Relaxed structures: Imm2 SrSi6N8(010) on R-3c Al2O3(0001)

1 cell of SrSi6N8(010) on 2 of Al2O3(0001), with [001] along [1-210]; the film is strained by +4.6% and −1.2% in the plane and −0.9% along its normal. The learned potential PET-MAD placed the film on the substrate, for up to three pairs of terminations. DFT then relaxed up to 6 Å on each side of the interface, with the rest of the substrate held and the rest of the film rigid, and the same atoms of each slab alone.

The interface (32 Al, 32 N, 48 O, 24 Si and 4 Sr atoms), relaxed in r2SCAN+rVV10:
140
Lattice="4.7491 0 0 0 8.2256 0 0 0 50.4" pbc="T T F"
Al 0.001 2.742 7.611
Al 2.375 6.855 7.611
O 3.249 0.062 7.804
O 0.804 1.268 7.804
O 3.071 2.781 7.803
O 0.875 4.175 7.804
O 3.178 5.381 7.804
O 0.697 6.894 7.803
Al 2.375 1.37 8.687
Al 0 5.483 8.687
Al 0 0 8.95
Al 2.375 4.112 8.95
O 1.637 0.089 9.951
O 3.853 1.371 9.952
O 1.634 2.649 9.95
O 4.012 4.202 9.951
O 1.478 5.484 9.952
O 4.009 6.762 9.95
Al 0 2.741 10.825
Al 2.375 6.854 10.825
Al 2.374 1.371 11.282
Al 0 5.484 11.282
O 0.727 1.482 12.128
O 3.295 2.742 12.128
O 0.727 4.001 12.128
O 3.102 5.595 12.128
O 0.92 6.855 12.128
O 3.102 8.114 12.128
Al 0 0 12.966
Al 2.375 4.113 12.966
Al 0 2.742 13.449
Al 2.375 6.855 13.449
O 1.454 0 14.287
O 4.022 1.26 14.287
O 1.647 2.853 14.287
O 3.829 4.113 14.287
O 1.647 5.372 14.287
O 4.022 6.966 14.287
Al 2.375 1.371 15.125
Al 0 5.484 15.125
Al 0 0 15.607
Al 2.375 4.113 15.607
O 3.102 0.111 16.445
O 0.92 1.371 16.445
O 3.102 2.631 16.445
O 0.727 4.224 16.445
O 3.295 5.484 16.445
O 0.727 6.743 16.445
Al 0 2.742 17.283
Al 2.375 6.855 17.283
Al 2.375 1.371 17.766
Al 0 5.484 17.766
O 4.022 1.482 18.604
O 1.454 2.742 18.604
O 4.022 4.001 18.604
O 1.647 5.595 18.604
O 3.829 6.855 18.604
O 1.647 8.114 18.604
Al 2.382 4.098 19.432
Al 0.008 8.219 19.415
Al 4.744 2.744 19.912
Al 2.349 6.873 19.97
O 0.942 4.117 20.683
O 0.751 1.287 20.752
O 3.118 2.86 20.757
O 3.132 5.423 20.754
O 0.641 6.987 20.784
O 3.219 8.221 20.935
Al 0.051 5.383 21.563
Al 2.352 1.44 21.87
Al 4.711 0.235 21.994
Al 2.399 4.185 22.048
O 1.427 5.525 22.779
O 1.64 2.778 22.85
O 3.974 4.332 22.86
O 3.856 1.474 22.968
O 1.315 0.053 23.071
Al 0.049 2.901 23.491
Al 1.578 6.788 23.942
O 3.137 7.123 24.619
N 0.454 3.128 25.36
N 0.657 6.101 25.513
N 2.921 4.577 25.763
Si 3.717 6.208 25.801
Si 3.73 3.163 26.136
Si 1.224 4.569 26.066
Sr 1.281 0.158 27.203
N 3.222 2.115 27.29
N 3.337 6.854 27.322
Si 1.201 4.435 28.493
Si 3.547 2.791 28.82
Si 3.576 6.096 28.787
N 2.879 4.44 29.003
N 0.491 2.973 29.161
N 0.51 5.887 29.173
N 2.872 1.776 30.057
N 2.881 7.074 30.067
N 0.508 0.314 30.159
Si 1.176 1.946 30.402
Si 1.189 6.907 30.411
Si 3.6 0.312 30.702
N 0.831 2.607 31.9
Sr 3.668 4.433 31.902
N 0.831 6.252 31.904
Si 3.597 0.316 33.103
Si 1.181 1.949 33.395
Si 1.18 6.907 33.4
N 0.498 0.315 33.65
N 2.874 1.776 33.746
N 2.874 7.08 33.745
N 0.5 2.964 34.651
N 2.875 4.43 34.748
N 0.505 5.889 34.656
Si 3.554 2.795 35
Si 3.559 6.063 34.999
Si 1.225 4.425 35.295
Sr 1.294 0.32 36.495
N 3.205 2.139 36.497
N 3.205 6.72 36.493
Si 1.222 4.428 37.696
Si 3.551 2.801 37.986
Si 3.55 6.057 37.983
N 0.497 2.97 38.336
N 2.875 4.429 38.253
N 0.496 5.888 38.334
N 2.875 1.781 39.235
N 2.875 7.076 39.233
N 0.515 0.316 39.366
Si 1.184 1.971 39.574
Si 1.184 6.888 39.572
Si 3.588 0.317 39.898
N 0.862 2.701 41.091
Sr 3.562 4.436 41.146
N 0.861 6.16 41.088
Si 3.649 0.315 42.335
Si 1.464 1.752 42.303
Si 1.463 7.107 42.304
N 0.602 0.317 42.677
N 3.007 1.837 42.821
N 3.008 7.015 42.817

The strained slab of Imm2 SrSi6N8(010) alone (32 N, 24 Si and 4 Sr atoms), relaxed in r2SCAN+rVV10:
60
Lattice="4.7491 0 0 0 8.2256 0 0 0 30.72" pbc="T T F"
N 0.653 2.923 6.736
N 0.653 5.965 6.737
N 2.991 4.444 6.901
Si 3.855 3.003 7.241
Si 1.285 4.444 7.239
Si 3.855 5.884 7.243
Sr 1.188 0.333 8.355
N 3.257 2.05 8.46
N 3.257 6.836 8.463
Si 1.231 4.442 9.647
Si 3.57 2.783 9.972
Si 3.569 6.099 9.973
N 2.905 4.441 10.183
N 0.511 2.978 10.32
N 0.509 5.903 10.325
N 2.883 1.789 11.222
N 2.884 7.091 11.226
N 0.513 0.329 11.314
Si 1.188 1.962 11.567
Si 1.188 6.923 11.569
Si 3.609 0.328 11.864
N 0.84 2.623 13.062
Sr 3.678 4.449 13.064
N 0.84 6.268 13.066
Si 3.606 0.331 14.266
Si 1.19 1.965 14.558
Si 1.189 6.923 14.563
N 0.507 0.331 14.813
N 2.884 1.792 14.909
N 2.883 7.096 14.907
N 0.509 2.98 15.813
N 0.514 5.904 15.819
N 2.884 4.446 15.911
Si 3.563 2.811 16.162
Si 3.568 6.079 16.161
Si 1.234 4.441 16.457
Sr 1.303 0.336 17.657
N 3.215 2.155 17.659
N 3.214 6.736 17.655
Si 1.231 4.444 18.858
Si 3.56 2.817 19.149
Si 3.559 6.073 19.145
N 2.884 4.445 19.415
N 0.506 2.986 19.498
N 0.505 5.904 19.496
N 2.884 1.797 20.398
N 2.884 7.092 20.396
N 0.524 0.332 20.528
Si 1.193 1.987 20.737
Si 1.193 6.904 20.734
Si 3.598 0.333 21.06
N 0.871 2.717 22.253
Sr 3.571 4.452 22.309
N 0.87 6.176 22.251
Si 3.658 0.331 23.497
Si 1.473 1.768 23.466
Si 1.472 7.123 23.466
N 0.611 0.333 23.839
N 3.016 1.853 23.983
N 3.017 7.031 23.98
